Relaxed structures: Si0.34375Ge0.65625/Si0.9375Sn0.0625 on Si0.4375Ge0.5625(001)

Each layer is strained to the substrate's lattice, and an alloy is one quasirandom cell.

Bulk Si0.34375Ge0.65625, strained in its (001) plane (21 Ge and 11 Si atoms), relaxed in r2SCAN+rVV10:
32
Lattice="7.856 0 0 0 7.856 0 0 0 11.1565" pbc="T T T"
Ge 3.959 3.942 0.72
Ge 7.825 3.947 0.715
Ge 0.004 7.839 0.69
Ge 3.924 7.843 0.696
Ge 1.961 3.955 2.126
Si 5.896 3.955 2.126
Ge 1.956 7.827 2.12
Ge 5.899 7.829 2.119
Ge 1.934 1.956 3.532
Ge 5.923 1.991 3.511
Si 1.96 5.898 3.511
Si 5.897 5.868 3.49
Ge 3.933 1.941 4.921
Si 7.852 1.966 4.941
Ge 3.933 5.915 4.864
Ge 7.853 5.888 4.887
Si 7.829 0.009 6.27
Si 0.024 3.918 6.275
Ge 3.902 3.944 6.297
Si 3.956 7.84 6.29
Ge 1.96 7.83 7.637
Si 5.897 7.829 7.636
Si 1.934 3.955 7.658
Ge 5.922 3.954 7.658
Ge 5.895 1.934 9.026
Ge 1.96 1.992 9.033
Si 1.955 5.868 9.025
Si 5.899 5.919 9.019
Ge 3.931 5.887 10.395
Ge 7.852 5.892 10.401
Ge 3.931 1.97 10.456
Ge 7.851 1.966 10.461

Bulk Si0.9375Sn0.0625, strained in its (001) plane (Si0.9375Sn0.0625), relaxed in r2SCAN+rVV10:
{"group": "C2", "cell": {"a": 11.11, "b": 11.11, "c": 10.91, "beta": 90.0}, "sites": [["Si", "2a", 0, 0.2524, 0], ["Si", "2a", 0, 0.7502, 0], ["Si", "2b", 0, 0.2507, 0.5], ["Si", "2b", 0, 0.7342, 0.5], ["Si", "4c", 0.0013, 0.4983, 0.7525], ["Si", "4c", 0.0076, 0.0074, 0.7587], ["Si", "4c", 0.1227, 0.3753, 0.3723], ["Si", "4c", 0.1229, 0.3748, 0.8777], ["Si", "4c", 0.1247, 0.1273, 0.1228], ["Si", "4c", 0.1249, 0.6226, 0.1221], ["Si", "4c", 0.1253, 0.1278, 0.6282], ["Si", "4c", 0.1254, 0.622, 0.6272], ["Si", "4c", 0.1274, 0.8752, 0.8774], ["Si", "4c", 0.242, 0.2439, 0.7615], ["Si", "4c", 0.2428, 0.5074, 0.4905], ["Si", "4c", 0.2489, 0.4988, 0.9975], ["Si", "4c", 0.2497, 0.2502, 0.2501], ["Sn", "4c", 0.1271, 0.8753, 0.3729]]}

A superlattice of the two layers (33 Ge, 61 Si and 2 Sn atoms), relaxed in r2SCAN:
96
Lattice="7.856 0 0 0 7.856 0 0 0 33.0995" pbc="T T T"
Ge 3.939 -0.001 0.664
Ge 3.957 3.932 0.68
Ge 7.83 3.951 0.69
Ge 7.847 7.837 0.662
Ge 1.966 3.954 2.109
Si 5.894 3.954 2.101
Ge 1.959 7.83 2.09
Ge 5.9 7.831 2.112
Ge 1.933 1.954 3.518
Ge 5.925 1.996 3.5
Si 1.965 5.902 3.491
Si 5.893 5.864 3.474
Ge 3.933 1.941 4.913
Si 7.853 1.968 4.933
Ge 3.932 5.915 4.856
Ge 7.854 5.887 4.869
Si 7.828 0.007 6.261
Si 0.025 3.92 6.269
Ge 3.9 3.944 6.294
Si 3.957 7.84 6.286
Ge 1.959 7.829 7.634
Si 5.898 7.828 7.634
Si 1.931 3.955 7.658
Ge 5.924 3.955 7.659
Ge 5.896 1.931 9.033
Ge 1.957 1.992 9.037
Si 1.953 5.868 9.027
Si 5.901 5.921 9.024
Ge 3.929 5.887 10.401
Ge 7.853 5.894 10.412
Ge 3.93 1.97 10.466
Ge 7.852 1.963 10.477
Ge 3.959 3.945 11.891
Ge 7.823 3.948 11.886
Ge 0.009 7.837 11.873
Ge 3.918 7.841 11.865
Ge 1.959 3.957 13.3
Si 5.895 3.957 13.304
Ge 1.962 7.825 13.315
Ge 5.892 7.826 13.29
Ge 1.938 1.967 14.722
Ge 5.917 1.985 14.684
Si 1.962 5.888 14.706
Si 5.893 5.872 14.67
Ge 3.94 1.964 16.118
Si 7.843 1.963 16.116
Ge 3.939 5.889 16.068
Ge 7.844 5.89 16.074
Si 7.847 0.015 17.464
Si 3.941 3.94 17.469
Si 7.841 3.91 17.455
Si 3.935 7.841 17.478
Si 1.964 3.932 18.757
Si 5.89 3.932 18.818
Si 1.964 7.849 18.8
Si 5.89 7.849 18.819
Si 1.976 1.991 20.098
Si 1.958 5.862 20.121
Si 5.878 1.963 20.15
Si 5.894 5.89 20.172
Si 0.023 1.983 21.427
Si 3.902 1.982 21.487
Si 0.022 5.868 21.489
Si 3.902 5.869 21.487
Si 0.113 0.029 22.728
Si 0.005 3.891 22.833
Si 3.807 7.854 22.776
Si 3.923 3.926 22.877
Si 1.935 0.025 24.194
Sn 5.91 0.023 24.209
Si 1.941 3.907 24.203
Si 5.916 3.896 24.21
Si 1.847 5.893 25.487
Si 1.958 1.97 25.596
Si 6.02 5.766 25.599
Si 5.892 2.081 25.708
Si 0.023 1.988 26.991
Si 3.902 1.992 26.998
Si 0.034 5.869 26.986
Sn 3.904 5.875 26.987
Si 0.006 0.006 28.319
Si 3.927 0.124 28.419
Si 0.037 3.924 28.361
Si 3.899 3.814 28.464
Si 1.946 0.028 29.718
Si 5.915 0.027 29.701
Si 5.915 3.906 29.705
Si 1.946 3.905 29.765
Si 1.968 5.9 31.049
Si 5.891 5.894 31.017
Si 1.936 1.96 31.104
Si 5.925 1.967 31.071
Si 3.94 1.966 32.388
Si 7.848 1.968 32.438
Si 3.939 5.894 32.375
Si 7.848 5.891 32.363
